Relaxed structures: P-62m TaN(11-20) on I-43m Ca4Al6O13(100)

3 cells of TaN(11-20) on 1 of Ca4Al6O13(100), with [0001] along [001]; the film is strained by +0.8% and −2.3% in the plane and +1.0% along its normal. The learned potential PET-MAD placed the film on the substrate, for up to three pairs of terminations. DFT then relaxed up to 6 Å on each side of the interface, with the rest of the substrate held and the rest of the film rigid, and the same atoms of each slab alone.

The interface (30 Al, 20 Ca, 45 N, 65 O and 45 Ta atoms), relaxed in r2SCAN+rVV10:
205
Lattice="8.7841 0 0 0 8.7841 0 0 0 50.4" pbc="T T F"
O 0.798 2.04 7.2
Ca 3.032 1.887 7.276
Al 0.293 3.564 7.77
O 1.289 4.854 8.202
O 4.991 1.2 8.296
Ca 7.353 1.173 8.399
O 7.483 3.464 8.358
O 5.714 5.687 8.858
O 3.197 3.094 9.023
Al 2.229 4.425 9.605
Al 6.621 4.373 9.579
Al 4.478 2.107 9.715
Al 4.611 6.43 9.872
O 8.444 0.33 10.047
O 3.149 5.717 10.373
O 5.654 3.172 10.456
O 7.582 5.138 10.836
O 3.624 1.178 10.937
O 1.282 3.696 10.901
Ca 1.317 1.418 11.046
O 5.221 7.58 10.959
Ca 7.533 7.421 11.065
Al 0.001 4.402 11.859
Al 4.389 8.777 11.95
Ca 5.776 3.036 12.718
Ca 2.992 5.713 12.723
O 0.766 5.644 12.837
O 5.582 0.815 12.922
O 8.02 3.184 12.86
O 3.183 7.943 12.905
O 1.229 1.229 13.307
O 7.555 7.555 13.307
Al 2.196 0 14.094
Al 6.588 0 14.094
Al 0 2.196 14.094
O 4.392 4.392 14.094
Al 0 6.588 14.094
O 7.555 1.229 14.881
O 1.229 7.555 14.881
O 3.163 0.787 15.324
O 0.787 3.163 15.324
O 7.997 5.621 15.324
O 5.621 7.997 15.324
Ca 3.043 3.043 15.444
Ca 5.742 5.742 15.444
Al 4.392 0 16.29
Al 0 4.392 16.29
Ca 7.434 1.349 17.137
Ca 1.349 7.434 17.137
O 5.179 1.229 17.257
O 7.555 3.605 17.257
O 1.229 5.179 17.257
O 3.605 7.555 17.257
O 3.163 3.163 17.7
O 5.621 5.621 17.7
O 0 0 18.486
Al 4.392 2.196 18.486
Al 2.196 4.392 18.486
Al 6.588 4.392 18.486
Al 4.392 6.588 18.486
O 5.621 3.163 19.273
O 3.163 5.621 19.273
O 3.605 1.229 19.716
O 1.229 3.605 19.716
O 7.555 5.179 19.716
O 5.179 7.555 19.716
Ca 1.349 1.349 19.836
Ca 7.434 7.434 19.836
Al 4.392 0 20.682
Al 0 4.392 20.682
Ca 5.742 3.043 21.529
Ca 3.043 5.742 21.529
O 5.621 0.787 21.649
O 7.997 3.163 21.649
O 0.787 5.621 21.649
O 3.163 7.997 21.649
O 1.229 1.229 22.091
O 7.555 7.555 22.091
Al 2.196 0 22.878
Al 6.588 0 22.878
Al 0 2.196 22.878
O 4.392 4.392 22.878
Al 0 6.588 22.878
O 7.555 1.229 23.666
O 1.229 7.555 23.666
O 3.19 0.772 24.094
O 0.773 3.2 24.092
O 8.004 5.641 24.115
O 5.594 7.951 24.08
Ca 3.011 3.009 24.167
Ca 5.79 5.712 24.226
Al 8.772 4.407 25.083
Al 4.39 8.747 25.071
Ca 1.224 7.482 25.894
Ca 7.46 1.405 25.967
O 5.17 1.123 26.108
O 7.523 3.68 26.059
O 1.171 5.194 26.11
O 3.547 7.534 26.066
O 3.16 3.211 26.382
O 5.741 5.79 26.561
O 0.369 0.387 26.919
Al 4.227 6.344 27.063
Al 4.354 2.168 27.234
Al 2.124 4.327 27.256
Al 6.638 4.472 27.361
O 5.479 3.32 27.937
O 3.221 5.461 28.106
Ca 1.373 1.185 28.614
O 1.361 3.53 28.643
O 3.517 1.613 28.652
O 7.622 5.02 28.688
Al 8.651 3.906 29.419
O 7.741 2.241 29.475
Ca 3.934 3.692 29.513
Ta 7.262 2.249 31.236
N 0.002 3.75 31.377
N 5.721 3.633 31.464
N 2.856 7.075 31.647
N 2.888 3.655 31.661
N 5.788 7 31.653
N 8.729 7.037 31.654
N 5.809 0.928 31.882
N 8.723 0.966 31.93
N 2.844 1.004 32.04
Ta 7.245 8.178 32.446
Ta 1.405 2.496 32.539
Ta 4.315 8.243 32.487
Ta 1.408 8.266 32.527
Ta 4.363 2.457 32.566
Ta 5.795 5.29 32.559
Ta 8.727 5.346 32.574
Ta 2.862 5.38 32.615
N 5.797 8.117 34.138
N 2.867 2.748 34.169
N 0.003 2.773 34.16
N 5.743 2.753 34.183
N 2.862 8.077 34.164
N 8.706 8.123 34.152
N 2.867 5.425 34.646
N 5.809 5.405 34.616
N 8.703 5.413 34.626
Ta 7.264 3.894 35.135
Ta 2.862 1.016 35.199
Ta 5.748 1.047 35.2
Ta 8.767 1.06 35.194
Ta 4.334 3.949 35.191
Ta 1.409 3.952 35.189
Ta 1.389 6.896 35.178
Ta 4.33 6.897 35.17
Ta 7.25 6.914 35.17
N 2.88 3.708 36.756
N 5.808 3.708 36.756
N 8.736 3.708 36.756
N 2.85 7.129 36.756
N 5.778 7.129 36.756
N 8.706 7.129 36.756
N 2.866 1.027 37.241
N 5.794 1.027 37.241
N 8.722 1.027 37.241
Ta 1.401 2.496 37.799
Ta 4.329 2.496 37.799
Ta 7.257 2.496 37.799
Ta 2.864 5.417 37.824
Ta 5.792 5.417 37.824
Ta 8.72 5.417 37.824
Ta 1.4 8.34 37.8
Ta 4.328 8.34 37.8
Ta 7.256 8.34 37.8
N 2.868 2.688 39.423
N 5.795 2.688 39.423
N 8.723 2.688 39.423
N 2.867 8.153 39.418
N 5.795 8.153 39.418
N 8.723 8.153 39.418
N 2.866 5.417 39.82
N 5.795 5.417 39.82
N 8.723 5.417 39.82
Ta 1.402 3.956 40.382
Ta 4.33 3.956 40.382
Ta 7.258 3.956 40.382
Ta 1.401 6.883 40.377
Ta 4.329 6.883 40.377
Ta 7.257 6.883 40.377
Ta 2.87 1.023 40.569
Ta 5.799 1.023 40.569
Ta 8.727 1.023 40.569
N 2.868 3.876 41.99
N 5.796 3.876 41.99
N 8.724 3.876 41.99
N 2.868 6.983 41.969
N 5.796 6.983 41.969
N 8.724 6.983 41.969
N 2.865 1.054 42.929
N 5.793 1.054 42.929
N 8.721 1.054 42.929
Ta 1.403 2.544 42.884
Ta 4.331 2.544 42.884
Ta 7.259 2.544 42.884
Ta 1.403 8.328 42.86
Ta 4.331 8.328 42.86
Ta 7.259 8.328 42.86
Ta 2.87 5.441 43.222
Ta 5.798 5.441 43.222
Ta 8.726 5.441 43.222

The slab of I-43m Ca4Al6O13(100) alone (30 Al, 20 Ca and 65 O atoms), relaxed in r2SCAN+rVV10:
115
Lattice="8.7841 0 0 0 8.7841 0 0 0 35.84" pbc="T T F"
O 0.798 2.04 6.627
Ca 3.032 1.887 6.704
Al 0.293 3.564 7.197
O 1.289 4.854 7.63
O 4.991 1.2 7.724
Ca 7.353 1.173 7.827
O 7.483 3.464 7.786
O 5.714 5.687 8.286
O 3.197 3.094 8.451
Al 2.229 4.425 9.033
Al 6.621 4.373 9.007
Al 4.478 2.107 9.143
Al 4.611 6.43 9.3
O 8.444 0.33 9.475
O 3.149 5.717 9.8
O 5.654 3.172 9.884
O 1.282 3.696 10.329
O 7.582 5.138 10.264
O 3.624 1.178 10.365
O 5.221 7.58 10.387
Ca 1.317 1.418 10.474
Ca 7.533 7.421 10.493
Al 0.001 4.402 11.287
Al 4.389 8.777 11.378
Ca 5.776 3.036 12.146
Ca 2.992 5.713 12.151
O 5.582 0.815 12.35
O 8.02 3.184 12.288
O 0.766 5.644 12.265
O 3.183 7.943 12.333
O 1.229 1.229 12.735
O 7.555 7.555 12.735
Al 2.196 0 13.522
Al 6.588 0 13.522
Al 0 2.196 13.522
O 4.392 4.392 13.522
Al 0 6.588 13.522
O 7.555 1.229 14.309
O 1.229 7.555 14.309
O 3.163 0.787 14.752
O 0.787 3.163 14.752
O 7.997 5.621 14.752
O 5.621 7.997 14.752
Ca 3.043 3.043 14.872
Ca 5.742 5.742 14.872
Al 4.392 0 15.718
Al 0 4.392 15.718
Ca 7.434 1.349 16.565
Ca 1.349 7.434 16.565
O 5.179 1.229 16.685
O 7.555 3.605 16.685
O 1.229 5.179 16.685
O 3.605 7.555 16.685
O 3.163 3.163 17.127
O 5.621 5.621 17.127
O 0 0 17.914
Al 4.392 2.196 17.914
Al 2.196 4.392 17.914
Al 6.588 4.392 17.914
Al 4.392 6.588 17.914
O 5.621 3.163 18.701
O 3.163 5.621 18.701
O 3.605 1.229 19.144
O 1.229 3.605 19.144
O 7.555 5.179 19.144
O 5.179 7.555 19.144
Ca 1.349 1.349 19.264
Ca 7.434 7.434 19.264
Al 4.392 0 20.11
Al 0 4.392 20.11
Ca 5.742 3.043 20.957
Ca 3.043 5.742 20.957
O 5.621 0.787 21.077
O 7.997 3.163 21.077
O 0.787 5.621 21.077
O 3.163 7.997 21.077
O 1.229 1.229 21.519
O 7.555 7.555 21.519
Al 2.196 0 22.306
Al 6.588 0 22.306
Al 0 2.196 22.306
O 4.392 4.392 22.306
Al 0 6.588 22.306
O 7.555 1.229 23.093
O 1.229 7.555 23.093
O 3.197 0.814 23.489
O 0.762 3.18 23.545
O 5.605 7.947 23.505
O 8.022 5.651 23.573
Ca 3.008 3.042 23.684
Ca 5.791 5.71 23.663
Al 8.782 4.4 24.542
Al 4.391 8.775 24.455
Ca 7.474 1.41 25.349
Ca 1.224 7.427 25.336
O 3.547 7.568 25.429
O 5.162 1.17 25.475
O 7.498 3.691 25.495
O 1.204 5.134 25.566
O 3.136 3.171 25.953
O 5.621 5.701 26.014
O 0.35 0.354 26.362
Al 4.151 6.399 26.498
Al 4.317 2.114 26.69
Al 2.157 4.364 26.826
Al 6.55 4.42 26.79
O 5.61 3.077 27.401
O 3.078 5.664 27.547
Ca 1.464 1.169 27.999
O 1.296 3.448 28.044
O 3.795 1.198 28.098
O 7.52 4.88 28.164
Al 8.476 3.562 28.598
Ca 5.773 1.775 29.101
O 7.96 2.078 29.241

The strained slab of P-62m TaN(11-20) alone (45 N and 45 Ta atoms), relaxed in r2SCAN+rVV10:
90
Lattice="8.7841 0 0 0 8.7841 0 0 0 25.6" pbc="T T F"
N 2.848 3.772 7.03
N 5.776 3.772 7.03
N 8.704 3.772 7.03
N 2.844 7.165 7.03
N 5.772 7.165 7.03
N 8.7 7.165 7.03
N 2.846 1.076 7.421
N 5.774 1.076 7.421
N 8.702 1.076 7.421
Ta 1.384 2.585 7.88
Ta 4.312 2.585 7.88
Ta 7.24 2.585 7.88
Ta 1.379 8.351 7.879
Ta 4.307 8.351 7.879
Ta 7.235 8.351 7.879
Ta 2.846 5.468 7.96
Ta 5.774 5.468 7.96
Ta 8.702 5.468 7.96
N 2.85 2.798 9.551
N 5.778 2.798 9.551
N 8.706 2.798 9.551
N 2.842 8.139 9.551
N 5.77 8.139 9.551
N 8.698 8.139 9.551
N 2.846 5.468 10.02
N 5.774 5.468 10.02
N 8.702 5.468 10.02
Ta 2.846 1.076 10.582
Ta 5.774 1.076 10.582
Ta 8.702 1.076 10.582
Ta 1.388 3.993 10.568
Ta 4.316 3.993 10.568
Ta 7.244 3.993 10.568
Ta 1.376 6.944 10.568
Ta 4.304 6.944 10.568
Ta 7.232 6.944 10.568
N 2.861 3.758 12.146
N 5.789 3.758 12.146
N 8.717 3.758 12.146
N 2.83 7.179 12.145
N 5.758 7.179 12.145
N 8.687 7.179 12.145
N 2.847 1.077 12.631
N 5.775 1.077 12.631
N 8.703 1.077 12.631
Ta 1.381 2.546 13.188
Ta 4.309 2.546 13.188
Ta 7.237 2.546 13.188
Ta 2.845 5.467 13.213
Ta 5.773 5.467 13.213
Ta 8.701 5.467 13.213
Ta 1.381 8.39 13.189
Ta 4.309 8.39 13.189
Ta 7.237 8.39 13.189
N 2.848 2.738 14.813
N 5.776 2.738 14.813
N 8.704 2.738 14.813
N 2.848 8.203 14.808
N 5.776 8.203 14.808
N 8.704 8.203 14.808
N 2.847 5.467 15.209
N 5.775 5.467 15.209
N 8.703 5.467 15.209
Ta 1.383 4.006 15.772
Ta 4.311 4.006 15.772
Ta 7.239 4.006 15.772
Ta 1.382 6.933 15.766
Ta 4.31 6.933 15.766
Ta 7.238 6.933 15.766
Ta 2.851 1.073 15.959
Ta 5.779 1.073 15.959
Ta 8.707 1.073 15.959
N 2.849 3.926 17.379
N 5.777 3.926 17.379
N 8.705 3.926 17.379
N 2.848 7.033 17.358
N 5.776 7.033 17.358
N 8.704 7.033 17.358
Ta 1.384 8.378 18.249
Ta 4.312 8.378 18.249
Ta 7.24 8.378 18.249
N 2.846 1.104 18.318
N 5.774 1.104 18.318
N 8.702 1.104 18.318
Ta 1.384 2.594 18.273
Ta 4.312 2.594 18.273
Ta 7.24 2.594 18.273
Ta 2.851 5.491 18.611
Ta 5.779 5.491 18.611
Ta 8.707 5.491 18.611
